Relaxed structures: P4/mmm FePd(101) on P63/mmc Ti(10-11)

4 cells of FePd(101) on 3 of Ti(10-11), with [12-1] along [1-10-1]; the film is strained by −2.1% and −4.4% in the plane and +3.6% along its normal. The learned potential PET-MAD placed the film on the substrate, for up to three pairs of terminations. DFT then relaxed up to 6 Å on each side of the interface, with the rest of the substrate held and the rest of the film rigid, and the same atoms of each slab alone.

The strained slab of P4/mmm FePd(101) alone (24 Fe and 24 Pd atoms), relaxed in r2SCAN+rVV10:
48
Lattice="-4.395 -5.2863 0 4.395 -5.2863 0 0 0 25.6" pbc="T T F"
Pd -1.513 -8.547 7.25
Fe 0.708 -7.225 7.287
Pd -1.513 -5.903 7.25
Pd 2.882 -5.904 7.25
Fe -3.687 -4.582 7.287
Fe 0.708 -4.582 7.287
Pd -1.513 -3.26 7.25
Fe 0.708 -1.939 7.287
Pd 0.085 -8.547 9.468
Fe -2.107 -7.225 9.472
Fe 2.288 -7.225 9.472
Pd 0.085 -5.904 9.468
Fe -2.108 -4.582 9.472
Fe 2.288 -4.582 9.472
Pd 0.085 -3.26 9.468
Pd 0.085 -0.617 9.468
Pd 1.568 -8.547 11.706
Fe -0.633 -7.225 11.691
Pd -2.827 -5.904 11.706
Pd 1.568 -5.904 11.706
Fe -0.633 -4.582 11.691
Fe 3.762 -4.582 11.691
Pd 1.568 -3.26 11.706
Fe -0.633 -1.939 11.691
Pd -1.308 -8.547 13.932
Fe 0.889 -7.225 13.932
Pd -1.308 -5.904 13.932
Pd 3.087 -5.904 13.932
Fe -3.506 -4.582 13.932
Fe 0.889 -4.582 13.932
Pd -1.308 -3.26 13.932
Fe 0.889 -1.939 13.932
Pd 0.207 -8.547 16.195
Fe -1.99 -7.225 16.195
Fe 2.405 -7.225 16.195
Pd 0.207 -5.904 16.195
Fe -1.99 -4.582 16.195
Fe 2.405 -4.582 16.195
Pd 0.207 -3.26 16.195
Pd 0.207 -0.617 16.195
Fe -0.475 -9.868 18.459
Fe -0.475 -7.225 18.459
Pd -2.672 -5.904 18.459
Pd 1.723 -5.904 18.459
Fe -0.475 -4.582 18.459
Pd -2.672 -3.26 18.459
Pd 1.723 -3.26 18.459
Fe -0.475 -1.939 18.459
